Relaxed structures from a DFT study of CH3NCH adsorbed on Al-terminated Al3Ti(110)

They can include metastable forms and reference structures, such as a clean host or a free molecule. Learned potentials proposed many of the starting structures, and made any amorphous part.

A slab (Al66C2H4NTi18), relaxed in rev-vdW-DF2 with the first 48 atoms held:
91
Lattice="10.842 0 0 -2.7105 12.9145 0 0 0 25" pbc="T T F"
Al 1.355 2.152 6
Al 4.066 2.152 6
Al 6.776 2.152 6
Al 9.487 2.152 6
Al -1.355 6.457 6
Al 1.355 6.457 6
Al 4.066 6.457 6
Al 6.776 6.457 6
Al -1.355 10.762 6
Al 1.355 10.762 6
Al 4.066 10.762 6
Al 6.776 10.762 6
Al 0 0 7.355
Ti 2.711 0 7.355
Al 5.421 0 7.355
Ti 8.132 0 7.355
Ti 0 4.305 7.355
Al 2.71 4.305 7.355
Ti 5.421 4.305 7.355
Al 8.132 4.305 7.355
Al 0 8.61 7.355
Ti 2.711 8.61 7.355
Al 5.421 8.61 7.355
Ti 8.131 8.61 7.355
Al 1.355 2.152 8.71
Al 4.066 2.152 8.71
Al 6.776 2.152 8.71
Al 9.487 2.152 8.71
Al -1.355 6.457 8.71
Al 1.355 6.457 8.71
Al 4.066 6.457 8.71
Al 6.776 6.457 8.71
Al -1.355 10.762 8.71
Al 1.355 10.762 8.71
Al 4.066 10.762 8.71
Al 6.776 10.762 8.71
Ti 0 0 10.066
Al 2.711 0 10.066
Ti 5.421 0 10.066
Al 8.132 0 10.066
Al 0 4.305 10.066
Ti 2.71 4.305 10.066
Al 5.421 4.305 10.066
Ti 8.132 4.305 10.066
Ti 0 8.61 10.066
Al 2.711 8.61 10.066
Ti 5.421 8.61 10.066
Al 8.131 8.61 10.066
Al 1.354 2.153 11.402
Al 4.059 2.155 11.399
Al 6.783 2.155 11.398
Al 9.488 2.152 11.402
Al 1.353 6.446 11.405
Al 4.069 6.443 11.404
Al -1.353 6.455 11.414
Al 6.773 6.453 11.415
Al -1.35 10.761 11.413
Al 1.369 10.772 11.43
Al 4.053 10.771 11.429
Al 6.771 10.76 11.412
Ti 2.693 0.011 12.759
Ti 8.15 0.012 12.757
Al 5.422 0.052 12.816
Ti -0.004 4.288 12.775
Ti 5.425 4.263 12.79
Ti 8.133 8.588 12.784
Al 2.708 4.257 12.937
Al -0.025 8.55 12.941
Al 5.449 8.551 12.943
Ti 2.713 8.655 12.922
Al 8.134 4.282 12.966
Al 8.131 12.905 12.959
Al 1.344 6.368 14.049
Al 4.083 6.365 14.049
Al 1.348 2.133 14.056
Al 4.056 2.119 14.068
Al 6.791 2.121 14.063
Al 9.491 2.136 14.053
Al 6.78 6.419 14.075
Al 9.484 6.42 14.074
Al -1.384 10.736 14.064
Al 6.81 10.735 14.065
Al 1.246 10.903 14.098
Al 4.182 10.902 14.097
C 2.717 9.428 14.894
N 2.714 10.777 15.39
H 2.719 8.682 15.704
C 2.719 11.039 16.831
H 2.719 12.126 16.995
H 1.825 10.604 17.307
H 3.617 10.607 17.303

A slab (Al66C2H4NTi18), relaxed in rev-vdW-DF2 with the first 48 atoms held:
91
Lattice="10.842 0 0 -2.7105 12.9145 0 0 0 25" pbc="T T F"
Al 1.355 2.152 6
Al 4.066 2.152 6
Al 6.776 2.152 6
Al 9.487 2.152 6
Al -1.355 6.457 6
Al 1.355 6.457 6
Al 4.066 6.457 6
Al 6.776 6.457 6
Al -1.355 10.762 6
Al 1.355 10.762 6
Al 4.066 10.762 6
Al 6.776 10.762 6
Al 0 0 7.355
Ti 2.711 0 7.355
Al 5.421 0 7.355
Ti 8.132 0 7.355
Ti 0 4.305 7.355
Al 2.71 4.305 7.355
Ti 5.421 4.305 7.355
Al 8.132 4.305 7.355
Al 0 8.61 7.355
Ti 2.711 8.61 7.355
Al 5.421 8.61 7.355
Ti 8.131 8.61 7.355
Al 1.355 2.152 8.71
Al 4.066 2.152 8.71
Al 6.776 2.152 8.71
Al 9.487 2.152 8.71
Al -1.355 6.457 8.71
Al 1.355 6.457 8.71
Al 4.066 6.457 8.71
Al 6.776 6.457 8.71
Al -1.355 10.762 8.71
Al 1.355 10.762 8.71
Al 4.066 10.762 8.71
Al 6.776 10.762 8.71
Ti 0 0 10.066
Al 2.711 0 10.066
Ti 5.421 0 10.066
Al 8.132 0 10.066
Al 0 4.305 10.066
Ti 2.71 4.305 10.066
Al 5.421 4.305 10.066
Ti 8.132 4.305 10.066
Ti 0 8.61 10.066
Al 2.711 8.61 10.066
Ti 5.421 8.61 10.066
Al 8.131 8.61 10.066
Al 1.354 2.15 11.406
Al 4.063 2.156 11.406
Al 6.778 2.157 11.405
Al 9.486 2.151 11.407
Al -1.356 6.459 11.409
Al 1.357 6.455 11.408
Al 4.064 6.456 11.407
Al 6.777 6.459 11.408
Al -1.357 10.767 11.405
Al 1.354 10.763 11.394
Al 4.065 10.765 11.392
Al 6.779 10.766 11.429
Ti 2.724 0.008 12.762
Ti 8.116 0.008 12.76
Ti -0.001 4.294 12.79
Ti 5.42 4.309 12.785
Ti 2.709 8.607 12.77
Ti 8.133 8.602 12.75
Al 5.421 0.021 12.944
Al 8.131 12.862 12.927
Al 2.71 4.304 12.965
Al 8.131 4.306 12.969
Al -0.004 8.621 12.984
Al 5.421 8.623 12.979
Al 1.385 10.783 14.029
Al 4.033 10.78 14.03
Al 1.357 2.134 14.055
Al 4.064 2.15 14.059
Al 6.776 2.149 14.058
Al 9.482 2.132 14.058
Al 1.353 6.455 14.064
Al 4.063 6.459 14.06
Al 6.779 6.467 14.06
Al 9.482 6.466 14.062
Al -1.27 10.796 14.139
Al 6.681 10.794 14.171
N -1.973 10.749 15.988
C 7.569 10.736 15.991
H 7.082 10.726 16.987
H -0.504 9.878 17.207
C -1.172 10.754 17.207
H -0.54 11.656 17.226
H -1.815 10.731 18.1

A slab (Al66C2H4NTi18), relaxed in rev-vdW-DF2 with the first 48 atoms held:
91
Lattice="10.842 0 0 -2.7105 12.9145 0 0 0 25" pbc="T T F"
Al 1.355 2.152 6
Al 4.066 2.152 6
Al 6.776 2.152 6
Al 9.487 2.152 6
Al -1.355 6.457 6
Al 1.355 6.457 6
Al 4.066 6.457 6
Al 6.776 6.457 6
Al -1.355 10.762 6
Al 1.355 10.762 6
Al 4.066 10.762 6
Al 6.776 10.762 6
Al 0 0 7.355
Ti 2.711 0 7.355
Al 5.421 0 7.355
Ti 8.132 0 7.355
Ti 0 4.305 7.355
Al 2.71 4.305 7.355
Ti 5.421 4.305 7.355
Al 8.132 4.305 7.355
Al 0 8.61 7.355
Ti 2.711 8.61 7.355
Al 5.421 8.61 7.355
Ti 8.131 8.61 7.355
Al 1.355 2.152 8.71
Al 4.066 2.152 8.71
Al 6.776 2.152 8.71
Al 9.487 2.152 8.71
Al -1.355 6.457 8.71
Al 1.355 6.457 8.71
Al 4.066 6.457 8.71
Al 6.776 6.457 8.71
Al -1.355 10.762 8.71
Al 1.355 10.762 8.71
Al 4.066 10.762 8.71
Al 6.776 10.762 8.71
Ti 0 0 10.066
Al 2.711 0 10.066
Ti 5.421 0 10.066
Al 8.132 0 10.066
Al 0 4.305 10.066
Ti 2.71 4.305 10.066
Al 5.421 4.305 10.066
Ti 8.132 4.305 10.066
Ti 0 8.61 10.066
Al 2.711 8.61 10.066
Ti 5.421 8.61 10.066
Al 8.131 8.61 10.066
Al 9.481 2.15 11.392
Al 1.351 2.153 11.379
Al 4.07 2.164 11.448
Al 6.767 2.169 11.436
Al -1.356 6.457 11.406
Al 1.366 6.455 11.409
Al 4.072 6.452 11.414
Al 6.777 6.463 11.396
Al -1.357 10.755 11.403
Al 1.356 10.761 11.402
Al 4.063 10.76 11.405
Al 6.773 10.755 11.404
Ti 0.008 4.317 12.774
Ti 2.713 8.617 12.788
Ti 8.137 8.614 12.775
Ti -0.028 12.9 12.756
Ti 5.433 12.905 12.774
Al 5.415 0.034 12.927
Al 2.698 4.318 12.901
Al 8.166 4.345 12.879
Al 5.425 8.639 12.939
Al 8.123 12.899 12.946
Ti 5.44 4.269 12.983
Al 0.004 8.627 12.963
Al 1.279 2.156 14.018
Al 9.526 2.162 14.029
Al 6.803 6.524 14.03
Al 3.862 1.939 14.146
Al 6.926 2.03 14.097
Al -1.342 6.485 14.062
Al 1.364 6.476 14.065
Al 4.069 6.492 14.064
Al -1.358 10.77 14.057
Al 1.348 10.775 14.055
Al 4.064 10.774 14.061
Al 6.777 10.771 14.061
N 6.096 3.343 15.199
C 4.728 3.358 15.157
H 4.235 4.024 15.883
H 7.822 4.226 16.056
C 6.763 4.052 16.296
H 6.268 5.02 16.489
H 6.701 3.436 17.209

A slab (Al66C2H4NTi18), relaxed in rev-vdW-DF2 with the first 48 atoms held:
91
Lattice="10.842 0 0 -2.7105 12.9145 0 0 0 25" pbc="T T F"
Al 1.355 2.152 6
Al 4.066 2.152 6
Al 6.776 2.152 6
Al 9.487 2.152 6
Al -1.355 6.457 6
Al 1.355 6.457 6
Al 4.066 6.457 6
Al 6.776 6.457 6
Al -1.355 10.762 6
Al 1.355 10.762 6
Al 4.066 10.762 6
Al 6.776 10.762 6
Al 0 0 7.355
Ti 2.711 0 7.355
Al 5.421 0 7.355
Ti 8.132 0 7.355
Ti 0 4.305 7.355
Al 2.71 4.305 7.355
Ti 5.421 4.305 7.355
Al 8.132 4.305 7.355
Al 0 8.61 7.355
Ti 2.711 8.61 7.355
Al 5.421 8.61 7.355
Ti 8.131 8.61 7.355
Al 1.355 2.152 8.71
Al 4.066 2.152 8.71
Al 6.776 2.152 8.71
Al 9.487 2.152 8.71
Al -1.355 6.457 8.71
Al 1.355 6.457 8.71
Al 4.066 6.457 8.71
Al 6.776 6.457 8.71
Al -1.355 10.762 8.71
Al 1.355 10.762 8.71
Al 4.066 10.762 8.71
Al 6.776 10.762 8.71
Ti 0 0 10.066
Al 2.711 0 10.066
Ti 5.421 0 10.066
Al 8.132 0 10.066
Al 0 4.305 10.066
Ti 2.71 4.305 10.066
Al 5.421 4.305 10.066
Ti 8.132 4.305 10.066
Ti 0 8.61 10.066
Al 2.711 8.61 10.066
Ti 5.421 8.61 10.066
Al 8.131 8.61 10.066
Al 1.344 2.15 11.41
Al 9.48 2.146 11.416
Al 4.067 2.152 11.405
Al 6.776 2.159 11.394
Al -1.353 6.449 11.403
Al 1.357 6.452 11.406
Al 4.066 6.457 11.403
Al 6.775 6.455 11.402
Al -1.351 10.762 11.38
Al 1.361 10.759 11.391
Al 4.074 10.779 11.437
Al 6.771 10.773 11.447
Ti 2.702 0.012 12.774
Ti -0.003 4.3 12.784
Ti 5.414 4.321 12.778
Ti 2.696 8.601 12.773
Ti 8.158 8.594 12.758
Al 0.012 0.015 12.899
Al 5.386 0.037 12.882
Al 8.127 4.332 12.938
Al 0.007 8.594 12.947
Al 5.424 8.646 12.927
Al 2.704 4.323 12.962
Ti 5.4 12.877 12.985
Al 6.746 2.22 14.029
Al -1.283 10.765 14.019
Al 1.312 10.77 14.03
Al 1.348 2.17 14.065
Al 4.053 2.182 14.06
Al 9.48 2.186 14.064
Al -1.352 6.462 14.059
Al 1.355 6.465 14.06
Al 4.064 6.472 14.056
Al 6.778 6.471 14.057
Al 3.91 10.641 14.099
Al 6.976 10.554 14.143
N 4.739 11.948 15.208
C 6.107 11.964 15.164
H 6.601 12.633 15.887
H 3.012 12.838 16.058
C 4.07 12.662 16.301
H 7.277 0.714 16.492
H 4.129 12.049 17.216
